Relaxed surfaces of KZnSb (P4/nmm)

Miller indices refer to the conventional cell with roughly a = 4.5 Å, c = 8.2 Å. A slab's termination, or an adsorbate's site, needn't be the most stable one. Unless it was free, the lattice is the bulk crystal's, which may come from another functional.

A (001) slab (4 K, 4 Sb and 4 Zn atoms), relaxed in r2SCAN+rVV10:
12
Lattice="4.5869 0 0 0 4.5869 0 0 0 29.0609" pbc="T T F"
K 1.147 1.147 7.797
Sb 3.44 3.44 8.959
Zn 3.44 1.147 10.523
Zn 1.147 3.44 10.523
Sb 1.147 1.147 12.082
K 3.44 3.44 13.251
K 1.147 1.147 15.81
Sb 3.44 3.44 16.979
Zn 3.44 1.147 18.538
Zn 1.147 3.44 18.538
Sb 1.147 1.147 20.102
K 3.44 3.44 21.264

A (111) slab (10 K, 10 Sb and 10 Zn atoms), relaxed in r2SCAN+rVV10:
30
Lattice="6.4868 0 0 3.2434 8.6579 0 0 0 29.4248" pbc="T T F"
K 3.243 0.468 7.82
Sb 3.243 8.129 7.822
K 6.487 3.086 8.921
Zn 4.595 6.325 9.067
Zn 8.379 6.325 9.067
Sb 3.243 4.051 9.521
Sb 6.487 7.008 10.83
K 3.243 8.311 11.412
Zn 4.792 4.959 11.701
Zn 8.182 4.959 11.701
K 3.243 1.824 12.125
Sb 6.487 2.992 12.557
Sb 3.243 5.834 13.853
K 6.487 6.896 14.246
Zn 1.584 3.798 14.712
Zn 4.903 3.798 14.712
K 6.487 0.7 15.179
Sb 3.243 1.761 15.572
Sb 6.487 4.603 16.868
K 3.243 5.771 17.3
Zn 1.695 2.637 17.724
Zn 4.792 2.637 17.724
K 6.487 7.943 18.012
Sb 6.487 0.588 18.594
Sb 3.243 3.544 19.904
Zn 1.892 1.27 20.358
Zn 4.595 1.27 20.358
K 6.487 4.51 20.504
K 3.243 7.127 21.604
Sb 6.487 8.125 21.603

A (100) slab (6 K, 6 Sb and 6 Zn atoms), relaxed in r2SCAN+rVV10:
18
Lattice="4.5869 0 0 0 8.0274 0 0 0 27.0271" pbc="T T F"
K 3.44 2.546 7.509
Sb 3.44 6.53 7.713
Zn 1.147 7.766 8.122
Sb 1.147 1.631 10.027
K 1.147 5.183 10.104
Zn 3.44 7.985 10.075
Zn 1.147 0.008 12.335
K 3.44 2.727 12.355
Sb 3.44 6.483 12.402
Sb 1.147 1.544 14.625
K 1.147 5.301 14.673
Zn 3.44 8.019 14.692
K 3.44 2.844 16.924
Zn 1.147 0.042 16.952
Sb 3.44 6.396 17.001
Zn 3.44 0.261 18.905
Sb 1.147 1.498 19.314
K 1.147 5.482 19.518

A (101) slab (8 K, 8 Sb and 8 Zn atoms), relaxed in r2SCAN+rVV10:
24
Lattice="4.5869 0 0 0 9.2455 0 0 0 30.766" pbc="T T F"
K 1.147 1.862 7.724
Zn 1.147 7.551 8.793
Sb 3.44 8.897 9.049
Sb 1.147 5.021 9.529
Zn 3.44 6.339 10.38
K 3.44 2.896 11.023
K 1.147 8.828 11.835
Zn 1.147 5.268 12.328
Sb 3.44 6.607 13.157
Sb 1.147 2.795 13.595
Zn 3.44 4.13 14.388
K 3.44 0.64 15.042
K 1.147 6.473 15.724
Zn 1.147 2.982 16.378
Sb 3.44 4.318 17.171
Sb 1.147 0.506 17.609
Zn 3.44 1.845 18.438
K 3.44 7.531 18.931
K 1.147 4.217 19.743
Zn 1.147 0.774 20.386
Sb 3.44 2.092 21.237
Sb 1.147 7.462 21.717
Zn 3.44 8.808 21.973
K 3.44 5.251 23.042

A (221) slab (14 K, 14 Sb and 14 Zn atoms), relaxed in r2SCAN+rVV10:
42
Lattice="6.4868 0 0 3.2434 16.3792 0 0 0 26.6871" pbc="T T F"
K 6.509 9.905 7.991
Sb 3.282 8.902 8.13
Zn 4.823 15.556 8.442
K 3.194 12.588 8.634
Sb 6.483 13.807 9.002
Sb 6.526 0.632 9.728
K 3.327 1.758 9.666
Zn 1.9 7.413 9.704
Zn 4.6 7.42 9.776
K 6.48 4.351 10.19
Sb 3.214 5.28 10.657
Zn 8.092 15.118 10.828
Zn 4.91 15.075 11.09
Sb 6.521 8.381 11.352
K 3.259 9.754 11.648
K 6.445 12.063 11.923
Sb 3.177 13.259 12.18
Zn 4.821 6.53 12.62
Zn 1.652 6.517 12.652
Sb 6.565 16.347 12.869
K 6.538 1.16 13.094
K 3.193 3.497 13.593
Sb 6.408 4.689 13.818
Zn 4.835 14.52 14.035
Zn 8.152 14.506 14.067
Sb 3.309 7.777 14.507
K 6.529 8.973 14.764
K 3.228 11.282 15.039
Sb 6.452 12.655 15.335
Zn 1.576 5.961 15.597
Zn 4.881 5.919 15.859
Sb 3.273 15.757 16.03
K 3.25 0.307 16.497
Zn 8.374 13.617 16.912
K 6.403 2.899 17.022
Sb 3.204 4.026 16.959
Zn 4.587 13.623 16.983
Sb 6.491 7.23 17.685
K 3.293 8.449 18.053
Zn 1.663 5.481 18.245
Sb 3.205 12.134 18.557
K 6.465 11.131 18.696

A (112) slab (10 K, 10 Sb and 10 Zn atoms), relaxed in r2SCAN+rVV10:
30
Lattice="6.4868 0 0 0 10.3208 0 0 0 26.5683" pbc="T T F"
K 0 1.357 7.65
Sb 3.243 6.26 7.942
K 0 7.136 8.363
Sb 3.243 1.885 8.456
Zn 1.899 4.186 8.674
Zn 4.587 4.186 8.674
K 3.243 9.202 10.123
Sb 0 4.288 10.563
Zn 1.705 2.056 10.794
Zn 4.782 2.056 10.794
Sb 0 10.248 10.944
K 3.243 5.368 11.447
K 0 7.334 12.726
Sb 3.243 2.297 13.083
Zn 1.562 0.128 13.284
Zn 4.925 0.128 13.284
Sb 3.243 8.28 13.486
K 0 3.243 13.842
K 3.243 5.209 15.121
Sb 0 0.328 15.625
Zn 1.705 8.521 15.775
Zn 4.782 8.521 15.775
Sb 0 6.289 16.005
K 3.243 1.375 16.445
Zn 1.899 6.391 17.894
Zn 4.587 6.391 17.894
Sb 3.243 8.692 18.113
K 0 3.441 18.205
Sb 3.243 4.317 18.626
K 0 9.22 18.918
